Relaxed point defects in Zr3NbC4 (R-3m)

Each is one defect in a periodic cell, named by the atoms that it adds and removes. Nearby atoms may have rearranged, and its site needn't be the most stable one. Unless it was free, the lattice is the bulk crystal's, which may come from another functional.

One interstitial Cu atom (C32CuNb8Zr24), relaxed in r2SCAN with the lattice free:
65
Lattice="-13.2296 0 0 19.8444 5.7348 0.0008 -39.6888 -9.5594 -10.83" pbc="T T T"
Zr -41.328 -6.684 -10.796
Zr -38.028 -6.695 -10.826
Zr -34.731 -6.695 -10.826
Zr -31.431 -6.684 -10.796
Zr -33.066 -3.825 -10.821
Zr -26.464 -3.825 -10.821
Zr -23.15 -3.846 -10.79
C -39.687 -7.654 -9.461
C -33.072 -7.654 -9.461
C -36.38 -7.636 -9.468
C -34.724 -4.783 -9.455
C -31.418 -4.78 -9.467
C -28.112 -4.78 -9.467
C -24.806 -4.783 -9.455
C -42.994 -7.651 -9.441
Zr -33.033 -5.758 -8.124
Zr -26.497 -5.758 -8.124
Zr -36.38 -5.731 -8.095
Zr -29.765 -5.693 -8.146
Zr -24.795 -2.885 -8.09
Zr -21.505 -2.885 -8.09
Zr -18.181 -2.86 -8.091
Zr -14.889 -2.86 -8.091
C -23.15 -3.828 -6.812
C -29.765 -3.792 -6.713
C -26.484 -3.85 -6.705
C -19.816 -3.85 -6.705
C -18.23 -0.973 -6.703
C -14.841 -0.973 -6.703
C -11.537 -0.937 -6.707
C -8.303 -0.937 -6.707
Nb -9.92 -1.569 -5.513
Nb -5.276 0.752 -5.498
Nb -1.335 0.752 -5.498
Nb -31.352 -4.708 -5.435
Nb -28.178 -4.708 -5.435
Nb -19.866 -2.009 -5.399
Nb -13.204 -2.009 -5.399
Nb -16.535 -1.871 -5.405
Cu -23.15 -3.844 -4.865
C -24.823 -2.868 -4.155
C -21.477 -2.868 -4.155
C -3.306 -0.035 -4.17
C -18.196 -2.859 -4.143
C -14.874 -2.859 -4.143
C -13.194 -0.03 -4.139
C -6.647 -0.03 -4.139
C -9.92 0.051 -4.132
Zr -18.195 -0.97 -2.723
Zr -14.875 -0.97 -2.723
Zr -11.57 -0.949 -2.74
Zr -8.271 -0.949 -2.74
Zr -6.622 1.909 -2.718
Zr 0.011 1.909 -2.718
Zr 3.309 1.928 -2.749
Zr -3.306 1.916 -2.492
C -4.966 0.949 -1.355
C -1.646 0.949 -1.355
C -8.264 0.954 -1.388
C 1.652 0.954 -1.388
C 0.004 3.818 -1.389
C 3.309 3.84 -1.384
C 6.615 3.818 -1.389
C 9.924 3.822 -1.349
Zr -9.92 0.018 -0.01
